Relaxed structures from a DFT study of interstitial O in amorphous In-Ga-Zn oxide (In:Ga:Zn = 1:1:4)

They can include metastable forms and reference structures, such as a clean host or a free molecule. Learned potentials proposed many of the starting structures, and made any amorphous part.

A periodic cell (Ga12In12O85Zn48), relaxed in r2SCAN:
157
Lattice="12.4607 0 0 0 12.4607 0 0 0 12.4607" pbc="T T T"
Zn 3.822 3.162 0.015
O 10.793 6.415 0.035
O 7.605 7.741 0.034
Zn 2.233 0.496 0.144
Zn 11.638 8.118 0.143
O 2.565 9.996 0.125
O 7.841 10.464 0.144
Zn 1.349 5.612 0.301
O 7.568 11.907 0.311
Zn 6.906 2.829 0.524
Zn 7.703 5.827 0.478
In 2.569 8.018 0.454
O 11.505 1.47 0.553
O 3.257 4.923 0.702
O 4.031 0.146 0.826
Ga 4.567 6.125 1.113
In 0.163 3.035 1.242
O 0.737 7.403 1.187
Ga 11.774 12.361 1.4
O 8.469 1.964 1.466
O 5.249 2.912 1.471
O 10.276 9.084 1.516
Zn 3.732 10.817 1.496
O 1.125 11.954 1.528
O 10.569 3.934 1.594
O 5.457 9.928 1.55
Zn 8.507 8.29 1.723
O 6.153 5.671 1.788
Ga 10.566 5.819 1.759
O 8.848 6.343 2.026
Zn 8.023 0.25 2.192
O 3.593 7.293 2.243
Zn 4.664 1.225 2.344
O 0.998 4.639 2.323
Zn 2.816 3.93 2.425
Zn 5.166 8.431 2.751
O 3.004 2.037 2.876
O 6.189 0.279 3.128
In 9.322 3.013 3.094
Zn 0.568 7.675 3.128
O 11.278 11.983 3.093
Zn 5.777 3.928 3.218
O 7.207 8.572 3.16
O 3.073 10.495 3.239
Zn 6.696 10.6 3.179
Ga 1.313 11.022 3.182
Zn 7.337 6.253 3.269
O 0.218 9.582 3.337
O 11.361 6.425 3.408
In 10.571 10.033 3.412
O 8.591 11.226 3.378
O 0.139 2.375 3.484
O 7.67 4.19 3.59
O 4.002 4.724 3.689
Ga 1.777 1.715 4.146
In 12.385 4.62 4.173
Ga 3.511 6.455 4.166
Zn 11.521 0.928 4.38
O 1.712 6.802 4.408
O 5.096 7.357 4.371
O 9.557 1.442 4.541
O 1.389 12.388 4.534
O 10.407 4.027 4.698
Zn 3.949 11.028 4.827
Zn 5.896 1.18 4.868
O 8.159 6.715 4.986
Zn 10.162 7.051 4.984
O 5.838 10.26 4.98
Zn 8.655 12.233 5.078
O 5.622 3.047 5.172
Zn 8.579 4.83 5.246
O 10.549 8.946 5.211
In 6.651 8.3 5.343
Zn 3.808 3.767 5.56
O 2.239 2.628 5.667
O 4.402 0.253 5.814
O 3.464 5.699 6.124
O 0.454 4.846 6.218
O 2.687 10.504 6.233
O 7.182 0.475 6.276
O 11.929 1.321 6.253
Zn 1.612 6.412 6.343
In 10.132 2.543 6.384
Ga 1.443 11.87 6.354
Zn 5.889 11.505 6.513
Zn 12.243 9.096 6.731
O 12.389 10.979 6.707
O 9.411 11.413 6.7
O 8.473 3.704 6.751
Zn 9.449 9.505 6.816
O 10.096 6.361 6.87
In 6.479 3.449 7.116
O 6.415 5.574 7.111
O 7.766 8.529 7.129
O 4.94 8.065 7.154
In 0.847 2.749 7.251
Ga 4.753 6.251 7.307
Zn 3.803 1.231 7.415
Zn 8.142 6.437 7.401
O 1.351 7.99 7.506
Zn 11.079 12.194 7.523
O 4.364 3.187 7.647
Zn 11.527 5.291 7.59
In 3.279 9.21 7.63
O 1.873 0.653 7.706
Zn 8.291 0.128 7.901
O 11.388 3.419 7.966
O 9.8 1.312 8.145
O 10.846 8.899 8.088
O 5.238 10.551 8.074
Zn 6.332 8.896 8.386
Zn 10.264 7.239 8.835
O 1.806 3.568 8.987
O 3.989 5.889 8.973
O 4.907 0.832 9.081
Ga 3.546 4.088 9.085
O 6.99 3.197 9.165
Zn 0.905 0.162 9.354
O 8.594 6.322 9.385
O 11.935 6.301 9.351
Ga 5.696 11.673 9.447
O 11.599 11.683 9.438
Ga 10.605 2.425 9.45
O 7.506 11.884 9.495
In 1.082 7.659 9.691
O 3.01 8.914 9.662
Zn 11.066 9.887 9.754
O 12.294 1.732 10.031
Ga 5.676 2.261 10.008
Zn 8.231 4.448 10.057
O 6.177 8.256 10.144
Zn 4.199 7.248 10.343
O 10.101 3.91 10.459
O 4.327 3.364 10.612
Zn 8.142 7.782 10.593
Zn 1.113 3.029 10.738
O 9.64 9.01 10.709
Zn 3.211 10.517 10.773
O 1.845 11.924 10.909
Zn 8.077 0.466 10.998
O 9.647 1.442 10.982
Zn 11.321 5.321 10.973
O 0.038 8.998 11.006
Zn 11.239 0.345 11.106
O 5.127 10.919 11.063
O 2.156 6.76 11.223
O 6.418 1.491 11.525
O 0.238 4.302 11.924
Zn 0.72 10.593 11.928
O 7.915 4.182 12.041
In 6.073 9.152 12.101
Zn 9.668 2.94 12.349
O 4.604 7.502 12.255
Zn 9.735 10.055 12.306
Zn 5.631 12.362 12.345
O 1.995 2.372 12.448
O 11.315 11.271 12.402

A periodic cell (Ga12In12O85Zn48), relaxed in HSE06:
157
Lattice="12.4607 0 0 0 12.4607 0 0 0 12.4607" pbc="T T T"
Zn 3.812 3.175 0.008
O 7.603 7.746 0.032
Zn 2.235 0.493 0.149
O 10.826 6.403 0.056
O 2.568 9.984 0.128
O 7.828 10.494 0.13
Zn 11.65 8.113 0.157
Zn 1.344 5.617 0.308
O 7.558 11.901 0.3
Zn 6.902 2.832 0.518
Zn 7.697 5.831 0.485
In 2.586 8.017 0.455
O 11.518 1.473 0.565
O 3.251 4.928 0.715
O 4.032 0.135 0.826
Ga 4.566 6.124 1.11
In 0.16 3.04 1.237
O 0.764 7.409 1.193
Ga 11.779 12.361 1.398
O 8.463 1.972 1.47
O 5.243 2.919 1.465
O 10.273 9.093 1.514
O 5.465 9.917 1.542
Zn 3.74 10.805 1.5
O 1.122 11.948 1.529
O 10.569 3.927 1.613
Zn 8.514 8.278 1.716
O 6.151 5.679 1.783
Ga 10.572 5.808 1.771
O 8.857 6.338 2.024
Zn 7.996 0.258 2.187
O 3.617 7.301 2.236
Zn 4.652 1.231 2.329
O 0.981 4.621 2.342
Zn 2.808 3.938 2.439
Zn 5.202 8.409 2.741
O 3.004 2.048 2.899
O 6.177 0.295 3.132
In 9.308 3.007 3.093
Zn 0.581 7.678 3.136
O 11.274 11.981 3.084
Zn 5.765 3.924 3.219
O 7.224 8.571 3.164
O 3.064 10.511 3.238
Zn 6.699 10.603 3.184
Ga 1.307 11.024 3.182
Zn 7.348 6.24 3.268
O 0.209 9.589 3.329
O 11.372 6.405 3.415
In 10.572 10.039 3.399
O 8.587 11.236 3.369
O 0.141 2.371 3.492
O 7.662 4.181 3.579
O 3.998 4.735 3.693
Ga 1.774 1.713 4.156
In 12.348 4.581 4.168
Ga 3.537 6.468 4.172
Zn 11.513 0.93 4.375
O 1.77 6.89 4.424
O 5.137 7.334 4.37
O 9.557 1.448 4.536
O 1.389 12.386 4.539
O 10.389 4.011 4.696
Zn 3.936 11.007 4.836
Zn 5.892 1.176 4.889
O 8.162 6.697 4.993
Zn 10.159 7.055 4.988
O 5.827 10.239 4.969
Zn 8.658 12.233 5.073
O 5.619 3.046 5.186
Zn 8.562 4.808 5.242
O 10.504 8.953 5.172
In 6.673 8.299 5.322
Zn 3.803 3.765 5.561
O 2.226 2.63 5.675
O 4.395 0.24 5.821
O 3.475 5.696 6.128
O 0.448 4.859 6.184
O 7.178 0.443 6.268
O 11.92 1.327 6.253
Zn 1.622 6.412 6.321
O 2.687 10.5 6.262
In 10.126 2.538 6.384
Ga 1.449 11.869 6.355
Zn 5.878 11.485 6.501
O 8.455 3.673 6.733
O 12.4 10.981 6.709
O 9.42 11.419 6.698
Zn 12.279 9.108 6.793
Zn 9.458 9.51 6.795
O 10.101 6.358 6.875
In 6.468 3.47 7.123
O 6.415 5.58 7.121
O 7.756 8.539 7.108
In 0.842 2.739 7.249
O 4.917 8.06 7.169
Ga 4.752 6.249 7.314
Zn 3.802 1.221 7.424
Zn 8.141 6.456 7.401
O 1.359 7.976 7.531
Zn 11.08 12.194 7.52
Zn 11.538 5.284 7.58
In 3.272 9.198 7.641
O 1.865 0.65 7.706
O 4.369 3.181 7.655
Zn 8.297 0.132 7.889
O 11.395 3.413 7.951
O 9.799 1.325 8.144
O 10.84 8.906 8.084
O 5.242 10.552 8.078
Zn 6.321 8.895 8.375
Zn 10.278 7.232 8.819
O 1.807 3.558 8.976
O 3.995 5.878 8.977
O 4.905 0.827 9.088
Ga 3.541 4.083 9.079
O 6.973 3.209 9.162
Zn 0.905 0.158 9.361
Ga 10.608 2.426 9.445
O 8.597 6.338 9.383
O 11.944 6.303 9.353
Ga 5.703 11.673 9.443
O 11.6 11.684 9.436
O 7.503 11.905 9.486
In 1.083 7.652 9.709
O 3.003 8.914 9.662
Zn 11.065 9.886 9.758
O 12.29 1.733 10.027
Ga 5.667 2.264 10
Zn 8.228 4.457 10.056
O 6.189 8.276 10.146
Zn 4.201 7.25 10.34
O 10.1 3.91 10.444
O 4.317 3.359 10.604
Zn 8.15 7.801 10.591
Zn 1.11 3.025 10.737
O 9.644 9.025 10.722
Zn 3.216 10.511 10.783
O 1.845 11.917 10.912
Zn 8.068 0.484 10.992
O 9.648 1.445 10.983
Zn 11.323 5.314 10.975
O 0.043 8.992 11.007
Zn 11.236 0.35 11.103
O 5.131 10.918 11.054
O 2.157 6.77 11.232
O 6.407 1.498 11.517
O 0.245 4.3 11.928
Zn 0.722 10.591 11.926
O 7.916 4.188 12.04
In 6.08 9.151 12.098
O 4.61 7.497 12.249
Zn 9.656 2.941 12.347
Zn 9.726 10.07 12.316
Zn 5.622 12.364 12.326
O 11.318 11.28 12.4
O 1.992 2.37 12.454

A periodic cell (Ga12In12O85Zn48, charge -1, net moment 1 μB), relaxed in r2SCAN:
157
Lattice="12.4607 0 0 0 12.4607 0 0 0 12.4607" pbc="T T T"
O 2.037 2.405 0.046
Zn 3.87 3.171 0.016
Zn 11.339 8.255 0.003
O 2.603 9.965 0.038
O 7.564 7.795 0.065
Zn 9.463 10.437 0.096
Zn 2.338 0.535 0.231
O 7.901 11.623 0.286
Zn 1.243 5.613 0.371
Zn 7.689 5.852 0.429
In 2.469 8.005 0.415
Zn 6.958 2.768 0.509
O 11.546 1.483 0.558
O 3.248 4.92 0.693
O 4.191 0.13 0.771
Ga 4.543 6.126 1.116
O 0.622 7.45 1.149
In 0.19 3.035 1.265
O 8.543 1.95 1.449
O 5.523 9.924 1.356
Zn 3.763 10.806 1.378
Ga 11.849 12.384 1.423
O 5.303 2.927 1.468
O 10.599 3.954 1.6
O 10.143 9.222 1.565
O 1.196 11.965 1.587
Ga 10.577 5.839 1.726
Zn 8.453 8.305 1.75
O 6.151 5.714 1.768
Zn 8.131 0.167 2.05
O 8.854 6.366 1.977
O 3.581 7.354 2.169
Zn 4.727 1.212 2.294
O 1.021 4.663 2.321
Zn 2.842 3.924 2.417
Zn 5.137 8.527 2.693
O 3.072 2.036 2.882
O 6.264 0.259 3.083
In 9.361 3.008 3.086
Zn 0.544 7.698 3.09
O 11.281 12.029 3.097
Zn 5.787 3.907 3.214
Zn 7.371 6.178 3.217
O 7.155 8.656 3.156
O 3.181 10.478 3.154
Zn 6.761 10.661 3.239
Ga 1.411 11.001 3.203
O 0.247 9.609 3.342
O 11.347 6.444 3.391
O 8.651 11.258 3.421
O 0.183 2.382 3.467
In 10.602 10.081 3.462
O 7.693 4.169 3.573
O 4.027 4.778 3.657
Ga 1.821 1.707 4.138
In 12.414 4.658 4.177
Ga 3.495 6.489 4.164
Zn 11.564 0.94 4.392
O 1.683 6.783 4.365
O 4.981 7.526 4.359
O 1.447 12.382 4.525
O 9.593 1.478 4.553
O 10.43 4.053 4.697
Zn 5.902 1.175 4.824
Zn 4.023 10.955 4.801
O 8.147 6.71 4.905
Zn 10.149 7.068 4.964
O 5.915 10.294 5.012
O 5.627 3.047 5.133
Zn 8.673 12.295 5.092
Zn 8.596 4.843 5.243
O 10.558 8.947 5.244
In 6.646 8.288 5.294
Zn 3.817 3.779 5.548
O 2.211 2.702 5.621
O 4.425 0.225 5.777
O 2.667 10.36 6.037
O 3.462 5.721 6.102
O 0.465 4.886 6.218
O 7.2 0.569 6.288
O 11.93 1.348 6.251
Zn 1.607 6.469 6.328
Ga 1.515 11.772 6.332
In 10.148 2.569 6.39
Zn 5.95 11.556 6.521
O 12.371 11.005 6.619
O 9.395 11.427 6.707
O 8.477 3.728 6.751
O 10.066 6.344 6.848
Zn 12.204 9.137 6.793
Zn 9.417 9.523 6.819
In 6.493 3.41 7.114
O 6.396 5.558 7.098
O 7.774 8.474 7.064
O 4.882 8.069 7.221
In 0.869 2.705 7.267
Ga 4.733 6.258 7.32
Zn 3.857 1.142 7.427
Zn 8.101 6.427 7.457
O 1.276 8.012 7.5
Zn 11.099 12.202 7.518
O 1.902 0.667 7.603
O 4.39 3.108 7.584
Zn 11.537 5.278 7.558
In 3.252 9.33 7.7
Zn 8.298 0.146 7.93
O 11.413 3.421 7.974
O 5.306 10.563 8.03
O 9.812 1.323 8.129
O 10.768 8.946 8.178
Zn 6.335 8.896 8.322
Zn 10.271 7.199 8.736
O 2.394 10.932 8.84
O 1.855 3.479 9.005
O 4.017 5.723 8.956
O 4.99 0.802 9.07
Ga 3.608 3.92 9.071
O 7.014 3.176 9.177
O 11.917 6.287 9.328
Zn 1.031 12.42 9.313
O 8.643 6.342 9.436
O 11.609 11.671 9.408
Ga 10.648 2.383 9.455
Ga 5.729 11.618 9.466
O 7.543 11.865 9.511
In 1.008 7.702 9.663
O 3.038 8.665 9.728
Zn 11.025 9.928 9.866
O 12.362 1.682 9.955
Ga 5.79 2.155 10.076
Zn 8.259 4.433 10.074
O 6.607 8.483 10.092
Zn 3.812 6.915 10.396
O 10.12 3.867 10.47
O 4.403 3.26 10.62
Zn 3.09 10.562 10.632
Zn 8.367 7.879 10.678
Zn 1.127 2.96 10.764
O 9.724 1.384 10.968
Zn 11.334 5.298 10.955
O 0.059 9.032 10.993
O 5.083 10.867 11.039
Zn 8.2 0.316 11.087
Zn 11.371 0.331 11.096
O 9.766 9.152 11.126
O 1.72 12.041 11.124
O 1.991 6.674 11.234
O 6.514 1.352 11.584
O 0.226 4.262 11.92
In 5.919 9.001 11.944
O 7.908 4.183 12.041
Zn 0.714 10.595 11.994
O 4.539 7.374 12.127
Zn 9.725 2.876 12.343
Zn 5.892 12.092 12.448
O 10.77 6.423 12.451
O 11.329 11.298 12.459

A periodic cell (Ga12In12O85Zn48, charge -1, net moment 1 μB), relaxed in HSE06:
157
Lattice="12.4607 0 0 0 12.4607 0 0 0 12.4607" pbc="T T T"
Zn 3.857 3.177 0.013
O 10.796 6.42 0.007
O 2.59 9.947 0.041
O 11.346 11.305 0.004
O 2.03 2.401 0.061
O 7.557 7.791 0.053
Zn 9.476 10.452 0.103
Zn 2.335 0.529 0.236
O 7.912 11.641 0.289
Zn 1.232 5.617 0.38
Zn 7.685 5.852 0.431
In 2.481 7.996 0.411
Zn 6.948 2.765 0.509
O 11.557 1.476 0.586
O 3.241 4.919 0.704
O 4.188 0.108 0.776
Ga 4.543 6.119 1.099
O 0.65 7.445 1.155
In 0.183 3.036 1.263
O 5.511 9.898 1.313
Zn 3.757 10.781 1.382
Ga 11.868 12.375 1.434
O 8.531 1.965 1.463
O 5.294 2.923 1.469
O 10.593 3.954 1.617
O 10.136 9.232 1.571
O 1.206 11.97 1.605
Ga 10.583 5.838 1.735
Zn 8.453 8.298 1.735
O 6.15 5.719 1.751
O 8.86 6.366 1.971
Zn 8.125 0.177 2.051
O 3.615 7.363 2.148
Zn 4.711 1.205 2.283
O 1.004 4.642 2.34
Zn 2.832 3.926 2.429
Zn 5.19 8.501 2.666
O 3.078 2.044 2.919
O 6.258 0.263 3.091
In 9.349 3.007 3.091
Zn 0.565 7.701 3.09
O 11.293 12.021 3.102
Zn 5.771 3.889 3.221
Zn 7.381 6.144 3.208
O 7.179 8.698 3.151
O 3.172 10.49 3.161
Ga 1.407 11.003 3.214
O 0.243 9.615 3.342
Zn 6.78 10.689 3.281
O 11.358 6.427 3.395
O 8.667 11.276 3.427
O 0.187 2.378 3.484
In 10.608 10.082 3.454
O 7.682 4.157 3.571
O 4.026 4.779 3.657
Ga 1.82 1.702 4.158
In 12.376 4.617 4.167
Ga 3.535 6.497 4.16
O 5.058 7.475 4.331
Zn 11.562 0.942 4.394
O 1.755 6.871 4.365
O 1.451 12.378 4.545
O 9.6 1.487 4.555
O 10.411 4.042 4.695
Zn 5.903 1.17 4.848
Zn 4.009 10.948 4.807
O 8.157 6.7 4.891
Zn 10.154 7.067 4.964
O 5.9 10.271 5.015
O 5.624 3.044 5.149
Zn 8.689 12.302 5.101
Zn 8.58 4.829 5.247
O 10.541 8.952 5.223
In 6.684 8.288 5.26
Zn 3.809 3.776 5.548
O 2.204 2.692 5.646
O 4.423 0.217 5.785
O 3.479 5.72 6.097
O 2.674 10.362 6.067
O 0.456 4.915 6.168
O 7.198 0.531 6.284
O 11.925 1.342 6.261
Zn 1.618 6.475 6.288
In 10.151 2.568 6.392
Ga 1.516 11.769 6.35
Zn 5.932 11.536 6.518
O 12.38 11.002 6.64
O 8.461 3.693 6.735
O 9.406 11.432 6.717
O 10.064 6.333 6.849
Zn 12.212 9.139 6.812
Zn 9.427 9.528 6.81
O 7.766 8.483 7.039
In 6.484 3.429 7.124
O 6.404 5.56 7.108
O 4.869 8.05 7.233
In 0.871 2.669 7.28
Ga 4.737 6.244 7.322
Zn 3.856 1.142 7.43
Zn 11.559 5.274 7.54
Zn 8.101 6.45 7.462
O 1.275 7.998 7.502
Zn 11.098 12.205 7.525
O 1.906 0.643 7.635
O 4.397 3.104 7.593
In 3.242 9.278 7.684
Zn 8.307 0.159 7.924
O 11.432 3.416 7.954
O 5.297 10.563 8.042
O 9.809 1.348 8.133
O 10.763 8.946 8.177
Zn 6.326 8.896 8.302
Zn 10.288 7.186 8.722
O 2.357 10.893 8.817
O 1.856 3.461 9.001
O 4.02 5.707 8.953
O 4.992 0.792 9.074
Ga 3.604 3.913 9.068
O 6.991 3.187 9.179
O 11.93 6.286 9.321
O 8.641 6.366 9.433
O 11.581 11.69 9.429
Zn 0.984 12.448 9.35
Ga 10.644 2.399 9.454
Ga 5.75 11.617 9.462
O 7.552 11.887 9.51
In 1.005 7.7 9.668
O 3.003 8.677 9.704
Zn 11.02 9.931 9.862
O 12.338 1.703 9.975
Ga 5.778 2.152 10.072
Zn 8.248 4.446 10.068
O 6.622 8.534 10.082
O 10.112 3.891 10.44
Zn 3.779 6.919 10.374
O 4.391 3.251 10.616
Zn 8.363 7.904 10.672
Zn 3.135 10.589 10.658
Zn 1.125 2.964 10.772
O 9.711 1.419 10.982
Zn 11.339 5.299 10.955
O 0.051 9.03 10.976
O 5.101 10.869 11.029
Zn 8.19 0.34 11.094
Zn 11.347 0.361 11.127
O 9.769 9.161 11.136
O 1.738 12.037 11.116
O 1.979 6.683 11.238
O 6.497 1.354 11.582
O 0.221 4.259 11.932
In 5.908 8.977 11.928
O 7.913 4.18 12.04
Zn 0.722 10.592 11.968
O 4.541 7.354 12.1
Zn 9.692 2.915 12.339
Zn 11.324 8.26 12.448
Zn 5.89 12.079 12.449

A periodic cell (Ga12In12O85Zn48, charge -2), relaxed in r2SCAN:
157
Lattice="12.4607 0 0 0 12.4607 0 0 0 12.4607" pbc="T T T"
Zn 3.891 3.184 0.016
Zn 11.347 8.247 -0.001
O 11.329 11.259 0.013
O 2.05 2.43 0.055
O 7.599 7.86 0.092
Zn 9.485 10.436 0.101
Zn 2.309 0.537 0.197
O 7.906 11.612 0.29
Zn 1.213 5.616 0.386
Zn 7.615 5.917 0.434
In 2.464 8.018 0.405
Zn 6.989 2.817 0.458
O 11.563 1.495 0.597
O 4.176 0.152 0.725
O 3.262 4.917 0.715
Ga 4.522 6.145 1.158
O 0.61 7.495 1.15
In 0.238 3.039 1.293
O 8.572 1.972 1.395
O 5.505 9.943 1.375
Zn 3.75 10.84 1.37
Ga 11.874 12.353 1.4
O 5.333 2.931 1.462
O 10.632 3.954 1.631
O 10.15 9.212 1.58
O 1.223 11.999 1.629
Ga 10.564 5.832 1.727
O 6.123 5.76 1.832
Zn 8.464 8.315 1.797
Zn 8.123 0.187 2.029
O 8.837 6.357 1.966
O 3.541 7.383 2.178
Zn 4.721 1.227 2.263
O 1.035 4.692 2.339
Zn 2.853 3.94 2.434
Zn 5.091 8.56 2.713
O 3.088 2.058 2.908
O 6.261 0.276 3.057
In 9.363 3.03 3.074
Zn 0.536 7.713 3.094
O 11.279 12.043 3.081
Zn 5.781 3.918 3.21
Zn 7.371 6.198 3.233
O 7.133 8.647 3.168
O 3.19 10.482 3.151
Zn 6.755 10.66 3.217
Ga 1.42 11.018 3.22
O 11.336 6.454 3.389
O 0.256 9.627 3.357
O 8.641 11.268 3.394
O 0.185 2.391 3.46
In 10.61 10.098 3.461
O 7.692 4.171 3.567
O 4.026 4.807 3.675
Ga 1.82 1.733 4.154
In 12.418 4.671 4.195
Ga 3.475 6.503 4.2
Zn 11.552 0.957 4.373
O 1.662 6.796 4.379
O 4.926 7.585 4.382
O 9.576 1.49 4.521
O 1.471 12.403 4.53
O 10.428 4.063 4.699
Zn 5.878 1.177 4.812
Zn 4.02 10.931 4.822
O 8.139 6.722 4.912
Zn 10.146 7.078 4.965
O 5.921 10.307 4.999
O 5.601 3.052 5.115
Zn 8.666 12.303 5.066
Zn 8.599 4.857 5.234
O 10.537 8.958 5.226
In 6.616 8.292 5.316
O 2.13 2.795 5.603
Zn 3.79 3.78 5.565
O 4.423 0.217 5.78
O 3.449 5.738 6.127
O 2.667 10.358 6.068
O 11.889 1.356 6.237
O 0.433 4.933 6.231
O 7.202 0.581 6.261
Zn 1.59 6.492 6.347
Ga 1.533 11.794 6.33
In 10.12 2.574 6.384
Zn 5.965 11.562 6.513
O 12.382 11.013 6.566
O 8.452 3.734 6.727
O 9.396 11.432 6.676
O 10.049 6.358 6.846
Zn 12.216 9.159 6.819
Zn 9.408 9.528 6.802
In 6.472 3.414 7.097
O 6.387 5.569 7.082
O 7.773 8.472 7.067
O 4.883 8.084 7.222
In 0.828 2.679 7.323
Ga 4.726 6.276 7.343
O 1.88 0.733 7.547
Zn 3.843 1.091 7.462
Zn 8.099 6.422 7.464
O 1.244 8.017 7.521
Zn 11.11 12.214 7.489
O 4.377 3.073 7.565
Zn 11.514 5.289 7.561
In 3.262 9.387 7.779
Zn 8.291 0.132 7.912
O 11.344 3.443 7.971
O 5.372 10.551 8.02
O 9.781 1.323 8.115
O 10.749 8.952 8.161
Zn 6.344 8.867 8.345
Zn 10.286 7.208 8.74
O 1.846 3.536 9.007
O 4.088 5.662 8.978
O 2.624 11.009 8.951
O 5.023 0.795 9.066
O 7.023 3.157 9.142
Ga 3.616 3.883 9.062
Zn 1.167 12.265 9.244
O 11.69 11.629 9.317
O 8.669 6.333 9.439
O 11.898 6.253 9.361
Ga 10.616 2.355 9.462
Ga 5.736 11.608 9.463
O 7.557 11.841 9.497
In 1.05 7.621 9.671
O 3.091 8.478 9.703
O 12.358 1.762 9.843
Zn 11.04 9.929 9.848
Ga 5.82 2.149 10.072
Zn 8.22 4.441 10.099
O 6.609 8.429 10.11
Zn 3.856 6.823 10.439
O 4.393 3.202 10.611
O 10.044 3.767 10.593
Zn 3.196 10.358 10.61
Zn 8.386 7.873 10.685
Zn 1.111 2.96 10.758
O 9.847 1.207 10.943
Zn 11.632 0.291 11.025
Zn 11.274 5.239 10.973
O 0.071 8.981 10.959
Zn 8.246 0.265 11.068
O 9.787 9.154 11.116
O 5.151 10.845 11.055
O 1.31 12.222 11.215
O 1.998 6.625 11.289
O 6.573 1.346 11.568
O 0.203 4.247 11.939
O 7.566 4.342 11.926
Zn 0.711 10.543 11.919
In 5.943 9.002 11.967
O 4.551 7.382 12.162
Zn 9.918 2.598 12.383
O 2.61 9.993 12.444
Zn 5.905 12.114 12.44
O 10.772 6.415 12.455

A periodic cell (Ga12In12O85Zn48, charge -2), relaxed in HSE06:
157
Lattice="12.4607 0 0 0 12.4607 0 0 0 12.4607" pbc="T T T"
Zn 3.869 3.194 0.017
O 10.817 6.413 0.014
Zn 11.334 8.258 0.003
O 2.037 2.425 0.073
O 7.596 7.86 0.071
Zn 9.473 10.452 0.067
Zn 2.294 0.531 0.201
O 7.899 11.634 0.273
Zn 1.189 5.631 0.416
Zn 7.607 5.923 0.428
In 2.497 8.011 0.424
Zn 6.97 2.836 0.455
O 11.562 1.521 0.605
O 4.158 0.133 0.729
O 3.252 4.915 0.74
Ga 4.524 6.128 1.158
O 0.652 7.501 1.169
In 0.239 3.047 1.301
O 8.568 2 1.382
O 5.501 9.924 1.353
Zn 3.752 10.817 1.388
Ga 11.86 12.369 1.378
O 5.314 2.931 1.464
O 10.144 9.222 1.524
O 1.198 12.002 1.621
O 10.643 3.958 1.67
Ga 10.575 5.831 1.738
O 6.129 5.762 1.816
Zn 8.476 8.297 1.773
Zn 8.095 0.217 2.006
O 8.846 6.349 1.958
O 3.592 7.394 2.173
Zn 4.685 1.228 2.252
O 1.02 4.684 2.369
Zn 2.843 3.956 2.463
Zn 5.182 8.505 2.687
O 3.08 2.076 2.953
O 6.234 0.298 3.052
In 9.355 3.021 3.072
Zn 0.557 7.735 3.112
O 7.178 8.688 3.149
O 11.266 12.055 3.055
Zn 5.757 3.887 3.231
Zn 7.384 6.137 3.22
O 3.146 10.507 3.157
Zn 6.755 10.693 3.216
Ga 1.381 11.03 3.213
O 0.212 9.649 3.345
O 11.352 6.442 3.39
In 10.57 10.121 3.391
O 8.626 11.32 3.358
O 0.183 2.398 3.478
O 7.676 4.132 3.558
O 4.027 4.817 3.689
Ga 1.808 1.742 4.187
In 12.359 4.636 4.182
Ga 3.534 6.527 4.218
Zn 11.547 0.955 4.366
O 1.767 6.952 4.396
O 5.038 7.528 4.37
O 9.584 1.495 4.518
O 1.451 12.408 4.536
O 10.397 4.048 4.703
Zn 5.865 1.166 4.835
Zn 3.996 10.887 4.825
O 8.12 6.673 4.904
Zn 10.126 7.074 4.94
O 10.257 8.973 5.046
O 5.905 10.284 4.974
O 5.584 3.043 5.143
Zn 8.677 12.299 5.058
Zn 8.566 4.818 5.239
In 6.708 8.309 5.259
Zn 3.769 3.784 5.584
O 2.107 2.783 5.653
O 4.407 0.192 5.787
O 3.47 5.739 6.131
O 2.672 10.342 6.112
O 7.195 0.529 6.243
O 11.88 1.337 6.244
O 0.417 5.02 6.153
Zn 1.615 6.526 6.307
Ga 1.551 11.787 6.322
In 10.119 2.566 6.38
Zn 5.945 11.528 6.493
O 12.402 11.001 6.566
O 8.429 3.683 6.715
Zn 9.46 9.532 6.744
O 9.417 11.447 6.677
O 10.051 6.361 6.836
O 7.78 8.486 7.043
In 6.454 3.437 7.115
O 6.393 5.569 7.121
Zn 12.401 9.231 7.089
O 4.858 8.075 7.261
In 0.819 2.611 7.371
Ga 4.731 6.275 7.356
Zn 3.852 1.083 7.465
Zn 11.538 5.289 7.524
Zn 8.103 6.45 7.457
Zn 11.112 12.22 7.477
O 1.885 0.7 7.561
O 4.377 3.065 7.583
O 1.323 7.987 7.605
In 3.288 9.375 7.821
Zn 8.297 0.137 7.893
O 11.363 3.444 7.937
O 5.377 10.551 8.029
O 9.775 1.346 8.114
O 10.774 8.95 8.139
Zn 6.351 8.864 8.319
Zn 10.313 7.194 8.714
O 1.845 3.514 9.012
O 4.081 5.649 8.983
O 2.623 10.972 8.978
O 5.015 0.788 9.08
O 7.001 3.163 9.146
Ga 3.607 3.878 9.065
O 11.698 11.615 9.296
Zn 1.179 12.224 9.252
O 11.919 6.254 9.357
O 8.681 6.352 9.429
Ga 10.61 2.366 9.453
Ga 5.746 11.609 9.461
O 7.555 11.869 9.487
In 1.074 7.595 9.733
O 12.348 1.775 9.819
O 3.104 8.472 9.751
Zn 11.034 9.923 9.848
Ga 5.803 2.151 10.071
Zn 8.211 4.451 10.094
O 6.597 8.451 10.099
Zn 3.871 6.812 10.446
O 4.379 3.2 10.614
O 10.044 3.774 10.576
Zn 3.222 10.332 10.634
Zn 8.368 7.888 10.661
Zn 1.099 2.957 10.769
O 9.851 1.213 10.932
Zn 11.631 0.289 10.993
Zn 11.279 5.239 10.973
O 0.066 8.978 10.962
Zn 8.232 0.296 11.061
O 9.769 9.165 11.088
O 5.165 10.842 11.051
O 1.289 12.226 11.217
O 2.018 6.617 11.325
O 6.554 1.357 11.567
O 7.565 4.35 11.918
Zn 0.709 10.543 11.936
O 0.203 4.248 11.954
In 5.94 8.991 11.956
O 4.572 7.362 12.164
Zn 9.923 2.59 12.376
Zn 5.888 12.118 12.428
O 2.598 9.98 12.459
O 11.319 11.28 12.454
